Relaxed structures from a DFT study of the reaction H* + H* → H2(g) (recombinative desorption) at neighbouring atoms of two dimers in one row (Si-H and Si-H) on otherwise clean Si(001)-2×1, with one P atom in the nearest like top site that isn't bonded to the site

They can include metastable forms and reference structures, such as a clean host or a free molecule. Learned potentials proposed many of the starting structures, and made any amorphous part.

A slab (H34PSi111, net moment 1 μB), relaxed in r2SCAN+rVV10 with the first 64 atoms held:
146
Lattice="15.3748 0 0 0 15.3748 0 0 0 22.5" pbc="T T F"
H 1.922 0.789 6
H 5.766 0.789 6
H 9.609 0.789 6
H 13.453 0.789 6
H 1.922 3.055 6
H 5.766 3.055 6
H 9.609 3.055 6
H 13.453 3.055 6
H 1.922 4.633 6
H 5.766 4.633 6
H 9.609 4.633 6
H 13.453 4.633 6
H 1.922 6.899 6
H 5.766 6.899 6
H 9.609 6.899 6
H 13.453 6.899 6
H 1.922 8.476 6
H 5.766 8.476 6
H 9.609 8.476 6
H 13.453 8.476 6
H 1.922 10.742 6
H 5.766 10.742 6
H 9.609 10.742 6
H 13.453 10.742 6
H 1.922 12.32 6
H 5.766 12.32 6
H 9.609 12.32 6
H 13.453 12.32 6
H 1.922 14.586 6
H 5.766 14.586 6
H 9.609 14.586 6
H 13.453 14.586 6
Si 1.922 1.922 6.968
Si 5.766 1.922 6.968
Si 9.609 1.922 6.968
Si 13.453 1.922 6.968
Si 1.922 5.766 6.968
Si 5.766 5.766 6.968
Si 9.609 5.766 6.968
Si 13.453 5.766 6.968
Si 1.922 9.609 6.968
Si 5.766 9.609 6.968
Si 9.609 9.609 6.968
Si 13.453 9.609 6.968
Si 1.922 13.453 6.968
Si 5.766 13.453 6.968
Si 9.609 13.453 6.968
Si 13.453 13.453 6.968
Si 0 1.922 8.327
Si 3.844 1.922 8.327
Si 7.687 1.922 8.327
Si 11.531 1.922 8.327
Si 0 5.766 8.327
Si 3.844 5.766 8.327
Si 7.687 5.766 8.327
Si 11.531 5.766 8.327
Si 0 9.609 8.327
Si 3.844 9.609 8.327
Si 7.687 9.609 8.327
Si 11.531 9.609 8.327
Si 0 13.453 8.327
Si 3.844 13.453 8.327
Si 7.687 13.453 8.327
Si 11.531 13.453 8.327
Si 3.873 0.003 9.691
Si 7.633 -0.001 9.689
Si 15.319 0.001 9.678
Si 3.897 3.842 9.674
Si 7.661 3.845 9.677
Si 11.588 3.846 9.677
Si 15.357 3.844 9.687
Si 3.873 7.684 9.69
Si 7.644 7.689 9.693
Si 11.555 7.689 9.683
Si 15.32 7.686 9.679
Si 3.901 11.533 9.678
Si 7.664 11.53 9.684
Si 11.577 11.528 9.689
Si 15.353 11.531 9.686
Si 11.546 15.373 9.685
Si 1.897 0.001 10.937
Si 1.951 3.842 10.944
Si 9.63 3.855 10.925
Si 1.899 7.686 10.938
Si 1.949 11.532 10.94
Si 9.605 7.702 10.961
Si 9.621 11.521 10.957
Si 9.589 15.364 10.958
Si 13.43 0.004 11.128
Si 5.776 3.836 11.124
Si 13.472 3.846 11.137
Si 13.435 7.684 11.133
Si 5.782 11.537 11.134
Si 13.47 11.53 11.138
Si 5.751 0.008 11.157
Si 5.755 7.678 11.152
Si 9.581 1.936 12.235
Si 9.606 5.769 12.248
Si 1.925 1.918 12.269
Si 1.923 5.766 12.269
Si 1.921 9.608 12.264
Si 9.595 9.612 12.298
Si 9.566 13.439 12.279
Si 1.921 13.455 12.265
Si 13.462 1.924 12.539
Si 5.766 5.736 12.548
Si 13.457 5.762 12.546
Si 5.755 9.614 12.537
Si 13.464 9.605 12.541
Si 13.465 13.46 12.535
Si 5.778 1.941 12.564
Si 5.767 13.454 12.554
Si 0.108 1.809 13.804
Si 3.741 2.03 13.807
Si 7.84 1.954 13.78
Si 11.408 1.96 13.751
Si 3.74 5.652 13.805
Si 7.824 5.678 13.751
Si 11.408 5.773 13.767
Si 0.107 5.875 13.803
Si 0.11 9.498 13.8
Si 7.774 9.593 13.783
Si 11.436 9.612 13.785
Si 3.735 9.719 13.797
Si 3.736 13.349 13.799
Si 11.43 13.411 13.767
Si 7.79 13.514 13.812
Si 0.108 13.566 13.802
Si 2.854 0.002 14.542
Si 10.455 0 14.535
Si 0.983 3.843 14.535
Si 2.86 7.686 14.533
Si 0.986 11.532 14.531
Si 10.605 3.857 14.877
Si 10.766 7.687 14.926
Si 8.37 7.635 14.977
Si 8.352 11.541 14.998
Si 10.753 11.52 14.957
P 8.296 3.836 15.051
Si 8.251 0.052 15.166
Si 0.625 0 15.272
Si 3.201 3.842 15.259
Si 0.636 7.687 15.261
Si 3.209 11.534 15.255
H 7.851 7.631 16.375
H 7.845 11.521 16.4

A slab (H32PSi111, net moment 1 μB), relaxed in r2SCAN+rVV10 with the first 64 atoms held:
144
Lattice="15.3748 0 0 0 15.3748 0 0 0 22.5" pbc="T T F"
H 1.922 0.789 6
H 5.766 0.789 6
H 9.609 0.789 6
H 13.453 0.789 6
H 1.922 3.055 6
H 5.766 3.055 6
H 9.609 3.055 6
H 13.453 3.055 6
H 1.922 4.633 6
H 5.766 4.633 6
H 9.609 4.633 6
H 13.453 4.633 6
H 1.922 6.899 6
H 5.766 6.899 6
H 9.609 6.899 6
H 13.453 6.899 6
H 1.922 8.476 6
H 5.766 8.476 6
H 9.609 8.476 6
H 13.453 8.476 6
H 1.922 10.742 6
H 5.766 10.742 6
H 9.609 10.742 6
H 13.453 10.742 6
H 1.922 12.32 6
H 5.766 12.32 6
H 9.609 12.32 6
H 13.453 12.32 6
H 1.922 14.586 6
H 5.766 14.586 6
H 9.609 14.586 6
H 13.453 14.586 6
Si 1.922 1.922 6.968
Si 5.766 1.922 6.968
Si 9.609 1.922 6.968
Si 13.453 1.922 6.968
Si 1.922 5.766 6.968
Si 5.766 5.766 6.968
Si 9.609 5.766 6.968
Si 13.453 5.766 6.968
Si 1.922 9.609 6.968
Si 5.766 9.609 6.968
Si 9.609 9.609 6.968
Si 13.453 9.609 6.968
Si 1.922 13.453 6.968
Si 5.766 13.453 6.968
Si 9.609 13.453 6.968
Si 13.453 13.453 6.968
Si 0 1.922 8.327
Si 3.844 1.922 8.327
Si 7.687 1.922 8.327
Si 11.531 1.922 8.327
Si 0 5.766 8.327
Si 3.844 5.766 8.327
Si 7.687 5.766 8.327
Si 11.531 5.766 8.327
Si 0 9.609 8.327
Si 3.844 9.609 8.327
Si 7.687 9.609 8.327
Si 11.531 9.609 8.327
Si 0 13.453 8.327
Si 3.844 13.453 8.327
Si 7.687 13.453 8.327
Si 11.531 13.453 8.327
Si 3.872 0.003 9.69
Si 7.632 0 9.685
Si 11.552 0 9.679
Si 15.321 0.001 9.677
Si 3.897 3.842 9.674
Si 7.66 3.843 9.673
Si 11.593 3.845 9.673
Si 15.357 3.844 9.687
Si 3.873 7.684 9.691
Si 7.645 7.687 9.694
Si 11.551 7.688 9.686
Si 15.317 7.686 9.681
Si 3.902 11.533 9.68
Si 7.665 11.532 9.684
Si 11.572 11.53 9.692
Si 15.35 11.531 9.689
Si 1.898 0.001 10.939
Si 1.951 3.843 10.943
Si 9.632 3.849 10.912
Si 1.898 7.685 10.939
Si 1.948 11.532 10.94
Si 9.592 15.369 10.94
Si 9.601 7.698 10.967
Si 9.617 11.525 10.964
Si 13.432 0.004 11.126
Si 5.776 3.835 11.123
Si 13.473 3.846 11.137
Si 13.431 7.684 11.139
Si 5.785 11.538 11.139
Si 13.466 11.53 11.145
Si 5.75 0.009 11.155
Si 5.757 7.677 11.155
Si 9.579 1.934 12.222
Si 9.61 5.755 12.243
Si 1.924 1.92 12.27
Si 1.924 5.766 12.27
Si 1.919 9.608 12.264
Si 9.598 9.612 12.304
Si 1.922 13.454 12.267
Si 9.571 13.455 12.273
Si 13.464 1.922 12.538
Si 5.747 9.613 12.544
Si 13.466 13.465 12.539
Si 5.778 1.941 12.562
Si 5.763 5.734 12.55
Si 13.457 5.758 12.552
Si 13.462 9.604 12.552
Si 5.767 13.458 12.556
Si 11.405 1.951 13.742
Si 7.825 5.641 13.746
Si 0.108 1.81 13.806
Si 7.842 1.942 13.773
Si 3.742 2.032 13.807
Si 3.738 5.65 13.809
Si 11.405 5.751 13.772
Si 0.108 5.873 13.806
Si 0.111 9.497 13.804
Si 7.763 9.591 13.796
Si 11.432 9.614 13.796
Si 3.728 9.719 13.801
Si 3.736 13.348 13.801
Si 11.429 13.434 13.771
Si 0.109 13.565 13.805
Si 7.791 13.566 13.808
Si 2.858 0.003 14.541
Si 10.432 0.009 14.541
Si 0.987 3.842 14.539
Si 2.859 7.684 14.537
Si 0.987 11.531 14.535
Si 10.601 3.838 14.876
Si 8.42 7.618 14.878
Si 10.736 7.676 14.884
Si 10.731 11.535 14.919
Si 8.41 11.566 14.878
P 8.295 3.815 15.055
Si 8.227 0.072 15.212
Si 0.632 0 15.269
Si 3.206 3.84 15.267
Si 0.634 7.686 15.265
Si 3.209 11.535 15.26
